Relaxed structures: Fm-3m LiCl(100) on Fm-3m SrF2(111)

8 cells of LiCl(100) on 7 of SrF2(111), with [01-1] along [1-21]; the film is strained by −0.6% and −1.6% in the plane and +1.0% along its normal. The learned potential PET-MAD placed the film on the substrate, for up to three pairs of terminations. DFT then relaxed up to 6 Å on each side of the interface, with the rest of the substrate held and the rest of the film rigid, and the same atoms of each slab alone.

The interface (64 Cl, 84 F, 64 Li and 42 Sr atoms), relaxed in r2SCAN+rVV10:
254
Lattice="0 7.0715 0 -14.2896 -3.5358 0 0 0 51.84" pbc="T T F"
F -14.285 -3.534 6.653
F -12.244 0.002 6.653
F -8.161 0.002 6.653
F -4.078 0.002 6.653
F -10.203 3.538 6.653
F -6.12 3.538 6.653
F -2.037 3.538 6.653
Sr -12.246 -2.358 7.469
Sr -14.288 1.178 7.469
Sr -10.205 1.178 7.469
Sr -6.122 1.178 7.469
Sr -2.039 1.178 7.469
Sr -8.164 4.714 7.469
Sr -4.081 4.714 7.469
F -14.286 -1.179 8.307
F -10.203 -1.179 8.307
F -6.12 -1.179 8.307
F -12.244 2.357 8.307
F -8.162 2.357 8.307
F -4.079 2.357 8.307
F -2.038 5.893 8.307
F -12.247 -2.356 9.945
F -10.206 1.18 9.945
F -6.123 1.18 9.945
F -2.04 1.18 9.945
F -8.164 4.716 9.945
F -4.081 4.716 9.945
F 0.001 4.716 9.945
Sr -10.209 -1.178 10.785
Sr -6.126 -1.178 10.785
Sr -12.25 2.357 10.785
Sr -8.168 2.357 10.785
Sr -4.085 2.357 10.785
Sr -0.002 2.357 10.785
Sr -2.043 5.893 10.785
F -12.248 0 11.621
F -8.166 0 11.621
F -4.083 0 11.621
F 0 0 11.621
F -10.207 3.536 11.621
F -6.124 3.536 11.621
F -2.041 3.536 11.621
F -10.207 -1.179 13.288
F -6.124 -1.179 13.288
F -12.248 2.357 13.288
F -8.166 2.357 13.288
F -4.083 2.357 13.288
F 0 2.357 13.288
F -2.041 5.893 13.288
Sr -12.248 0 14.122
Sr -8.166 0 14.122
Sr -4.083 0 14.122
Sr 0 0 14.122
Sr -10.207 3.536 14.122
Sr -6.124 3.536 14.122
Sr -2.041 3.536 14.122
F -12.248 -2.357 14.955
F -10.207 1.179 14.955
F -6.124 1.179 14.955
F -2.041 1.179 14.955
F -8.166 4.714 14.955
F -4.083 4.714 14.955
F 0 4.714 14.955
F -12.248 0 16.622
F -8.166 0 16.622
F -4.083 0 16.622
F 0 0 16.622
F -10.207 3.536 16.622
F -6.124 3.536 16.622
F -2.041 3.536 16.622
Sr -12.248 -2.357 17.455
Sr -10.207 1.179 17.455
Sr -6.124 1.179 17.455
Sr -2.041 1.179 17.455
Sr -8.166 4.714 17.455
Sr -4.083 4.714 17.455
Sr 0 4.714 17.455
F -10.207 -1.179 18.288
F -6.124 -1.179 18.288
F -12.248 2.357 18.288
F -8.166 2.357 18.288
F -4.083 2.357 18.288
F 0 2.357 18.288
F -2.041 5.893 18.288
F -12.248 -2.357 19.955
F -10.207 1.179 19.955
F -6.124 1.179 19.955
F -2.041 1.179 19.955
F -8.166 4.714 19.955
F -4.083 4.714 19.955
F 0 4.714 19.955
Sr -10.208 -1.184 20.783
Sr -6.126 -1.184 20.779
Sr -12.247 2.36 20.788
Sr -8.168 2.355 20.789
Sr -4.085 2.355 20.789
Sr -0.005 2.36 20.788
Sr -2.043 5.887 20.784
F -12.251 0.007 21.637
F -8.179 -0.013 21.612
F -4.071 -0.013 21.612
F 0.001 0.007 21.636
F -10.208 3.537 21.647
F -6.124 3.534 21.635
F -2.041 3.537 21.647
F -10.255 -1.179 23.289
F -6.124 -1.147 23.251
F -8.156 2.319 23.258
F -4.087 2.319 23.258
F -12.224 2.387 23.288
F -0.022 2.387 23.288
F -1.991 5.889 23.289
Sr -12.194 0.008 24.117
Sr -8.136 -0.018 24.093
Sr -4.111 -0.018 24.093
Sr -0.055 0.007 24.116
Sr -10.217 3.531 24.134
Sr -6.126 3.528 24.113
Sr -2.032 3.53 24.136
F -8.203 4.719 24.676
F -4.051 4.719 24.669
F -12.485 -2.288 25.018
F -14.055 1.248 25.014
F -10.062 1.209 25.013
F -6.117 1.194 25.035
F -2.18 1.206 25.016
Li -12.943 -2.252 26.919
Li -13.57 1.276 26.938
Li -9.784 1.287 26.911
Li -6.109 1.298 26.924
Li -2.452 1.291 26.915
Cl -4.304 -0.452 27.173
Cl -7.917 -0.448 27.168
Cl -11.558 -0.346 27.173
Cl -7.818 3.089 27.167
Cl -4.37 3.084 27.17
Cl -0.928 3.135 27.167
Cl -11.274 3.154 27.16
Cl -0.676 6.713 27.178
Li -9.518 -2.238 27.473
Li -6.098 4.864 27.496
Li -2.662 4.85 27.48
Cl -13.221 -2.175 29.745
Cl -13.279 1.363 29.738
Li -7.897 3.04 29.75
Li -4.32 3.04 29.75
Li -0.735 3.084 29.745
Cl -9.659 -2.178 29.809
Li -11.517 -0.37 29.75
Li -7.909 -0.36 29.819
Li -4.306 -0.362 29.816
Cl -9.686 1.342 29.77
Cl -6.106 1.327 29.777
Cl -2.526 1.34 29.777
Li -11.486 3.092 29.752
Cl -6.104 4.883 29.821
Cl -2.548 4.892 29.813
Li -0.7 6.703 29.76
Li -13.249 -2.186 32.33
Li -9.677 -2.186 32.33
Cl -11.463 -0.418 32.33
Cl -7.891 -0.418 32.33
Cl -4.318 -0.418 32.33
Li -13.249 1.35 32.33
Li -9.677 1.35 32.33
Li -6.104 1.35 32.33
Li -2.532 1.35 32.33
Cl -11.463 3.118 32.33
Cl -7.891 3.118 32.33
Cl -4.318 3.118 32.33
Cl -0.746 3.118 32.33
Li -6.104 4.886 32.33
Li -2.532 4.886 32.33
Cl -0.746 6.654 32.33
Cl -13.249 -2.186 34.896
Cl -9.677 -2.186 34.896
Li -11.463 -0.418 34.896
Li -7.891 -0.418 34.896
Li -4.318 -0.418 34.896
Cl -13.249 1.35 34.896
Cl -9.677 1.35 34.896
Cl -6.104 1.35 34.896
Cl -2.532 1.35 34.896
Li -11.463 3.118 34.896
Li -7.891 3.118 34.896
Li -4.318 3.118 34.896
Li -0.746 3.118 34.896
Cl -6.104 4.886 34.896
Cl -2.532 4.886 34.896
Li -0.746 6.654 34.896
Li -13.249 -2.186 37.462
Li -9.677 -2.186 37.462
Cl -11.463 -0.418 37.462
Cl -7.891 -0.418 37.462
Cl -4.318 -0.418 37.462
Li -13.249 1.35 37.462
Li -9.677 1.35 37.462
Li -6.104 1.35 37.462
Li -2.532 1.35 37.462
Cl -11.463 3.118 37.462
Cl -7.891 3.118 37.462
Cl -4.318 3.118 37.462
Cl -0.746 3.118 37.462
Li -6.104 4.886 37.462
Li -2.532 4.886 37.462
Cl -0.746 6.654 37.462
Cl -13.249 -2.186 40.028
Cl -9.677 -2.186 40.028
Li -11.463 -0.418 40.028
Li -7.891 -0.418 40.028
Li -4.318 -0.418 40.028
Cl -13.249 1.35 40.028
Cl -9.677 1.35 40.028
Cl -6.104 1.35 40.028
Cl -2.532 1.35 40.028
Li -11.463 3.118 40.028
Li -7.891 3.118 40.028
Li -4.318 3.118 40.028
Li -0.746 3.118 40.028
Cl -6.104 4.886 40.028
Cl -2.532 4.886 40.028
Li -0.746 6.654 40.028
Li -13.242 -2.18 42.632
Li -9.669 -2.18 42.632
Cl -11.463 -0.42 42.565
Cl -7.89 -0.42 42.565
Cl -4.318 -0.42 42.565
Li -13.242 1.355 42.632
Li -9.669 1.355 42.632
Li -6.097 1.355 42.632
Li -2.524 1.355 42.632
Cl -11.463 3.116 42.565
Cl -7.89 3.116 42.565
Cl -4.318 3.116 42.565
Cl -0.746 3.116 42.565
Li -6.097 4.891 42.632
Li -2.524 4.891 42.632
Cl -0.746 6.652 42.565
Li -11.46 -0.416 45.007
Li -7.888 -0.416 45.007
Li -4.316 -0.416 45.007
Li -11.46 3.12 45.007
Li -7.888 3.12 45.007
Li -4.316 3.12 45.007
Li -0.743 3.12 45.007
Li -0.743 6.656 45.007
Cl -13.246 -2.188 45.187
Cl -9.674 -2.188 45.187
Cl -13.246 1.347 45.187
Cl -9.674 1.348 45.187
Cl -6.101 1.347 45.187
Cl -2.529 1.347 45.187
Cl -6.101 4.883 45.187
Cl -2.529 4.883 45.187

The strained slab of Fm-3m LiCl(100) alone (64 Cl and 64 Li atoms), relaxed in r2SCAN+rVV10:
128
Lattice="0 7.0715 0 -14.2896 -3.5358 0 0 0 32" pbc="T T F"
Cl -11.464 -0.423 6.99
Cl -7.896 -0.422 6.993
Cl -4.319 -0.432 6.991
Cl -11.457 3.112 6.989
Cl -7.884 3.114 6.992
Cl -4.317 3.102 6.99
Cl -0.746 3.124 6.991
Cl -0.745 6.662 6.993
Li -13.25 -2.18 7.183
Li -9.683 -2.185 7.174
Li -6.108 1.344 7.181
Li -2.526 1.341 7.179
Li -13.254 1.355 7.181
Li -9.678 1.355 7.181
Li -6.107 4.881 7.181
Li -2.544 4.875 7.181
Li -11.465 -0.417 9.534
Li -7.891 -0.417 9.538
Li -4.321 -0.416 9.536
Li -11.462 3.121 9.537
Li -7.891 3.121 9.533
Li -4.315 3.114 9.532
Li -0.745 3.125 9.534
Li -0.746 6.657 9.537
Cl -13.249 -2.186 9.615
Cl -9.677 -2.186 9.614
Cl -9.678 1.348 9.612
Cl -6.104 1.345 9.616
Cl -2.531 1.349 9.615
Cl -13.247 1.35 9.613
Cl -6.104 4.881 9.614
Cl -2.53 4.884 9.615
Li -13.249 -2.186 12.154
Li -9.677 -2.186 12.154
Cl -11.463 -0.418 12.154
Cl -7.891 -0.418 12.154
Cl -4.318 -0.418 12.154
Li -13.249 1.35 12.154
Li -9.677 1.35 12.154
Li -6.104 1.35 12.154
Li -2.532 1.35 12.154
Cl -11.463 3.118 12.154
Cl -7.891 3.118 12.154
Cl -4.318 3.118 12.154
Cl -0.746 3.118 12.154
Li -6.104 4.886 12.154
Li -2.532 4.886 12.154
Cl -0.746 6.654 12.154
Cl -13.249 -2.186 14.72
Cl -9.677 -2.186 14.72
Li -11.463 -0.418 14.72
Li -7.891 -0.418 14.72
Li -4.318 -0.418 14.72
Cl -13.249 1.35 14.72
Cl -9.677 1.35 14.72
Cl -6.104 1.35 14.72
Cl -2.532 1.35 14.72
Li -11.463 3.118 14.72
Li -7.891 3.118 14.72
Li -4.318 3.118 14.72
Li -0.746 3.118 14.72
Cl -6.104 4.886 14.72
Cl -2.532 4.886 14.72
Li -0.746 6.654 14.72
Li -13.249 -2.186 17.286
Li -9.677 -2.186 17.286
Cl -11.463 -0.418 17.286
Cl -7.891 -0.418 17.286
Cl -4.318 -0.418 17.286
Li -13.249 1.35 17.286
Li -9.677 1.35 17.286
Li -6.104 1.35 17.286
Li -2.532 1.35 17.286
Cl -11.463 3.118 17.286
Cl -7.891 3.118 17.286
Cl -4.318 3.118 17.286
Cl -0.746 3.118 17.286
Li -6.104 4.886 17.286
Li -2.532 4.886 17.286
Cl -0.746 6.654 17.286
Cl -13.249 -2.186 19.852
Cl -9.677 -2.186 19.852
Li -11.463 -0.418 19.852
Li -7.891 -0.418 19.852
Li -4.318 -0.418 19.852
Cl -13.249 1.35 19.852
Cl -9.677 1.35 19.852
Cl -6.104 1.35 19.852
Cl -2.532 1.35 19.852
Li -11.463 3.118 19.852
Li -7.891 3.118 19.852
Li -4.318 3.118 19.852
Li -0.746 3.118 19.852
Cl -6.104 4.886 19.852
Cl -2.532 4.886 19.852
Li -0.746 6.654 19.852
Cl -11.463 -0.42 22.389
Cl -7.89 -0.42 22.389
Cl -4.318 -0.42 22.389
Cl -11.463 3.116 22.389
Cl -7.89 3.116 22.389
Cl -4.318 3.116 22.389
Cl -0.746 3.116 22.389
Cl -0.746 6.652 22.389
Li -13.242 -2.18 22.456
Li -9.669 -2.18 22.456
Li -13.242 1.355 22.456
Li -9.669 1.355 22.456
Li -6.097 1.355 22.456
Li -2.524 1.355 22.456
Li -6.097 4.891 22.456
Li -2.524 4.891 22.456
Li -11.46 -0.416 24.832
Li -7.888 -0.416 24.832
Li -4.316 -0.416 24.832
Li -11.46 3.12 24.832
Li -7.888 3.12 24.832
Li -4.316 3.12 24.832
Li -0.743 3.12 24.832
Li -0.743 6.656 24.832
Cl -13.246 -2.188 25.011
Cl -9.674 -2.188 25.011
Cl -13.246 1.347 25.011
Cl -9.674 1.348 25.011
Cl -6.101 1.347 25.011
Cl -2.529 1.347 25.011
Cl -6.101 4.883 25.011
Cl -2.529 4.883 25.011
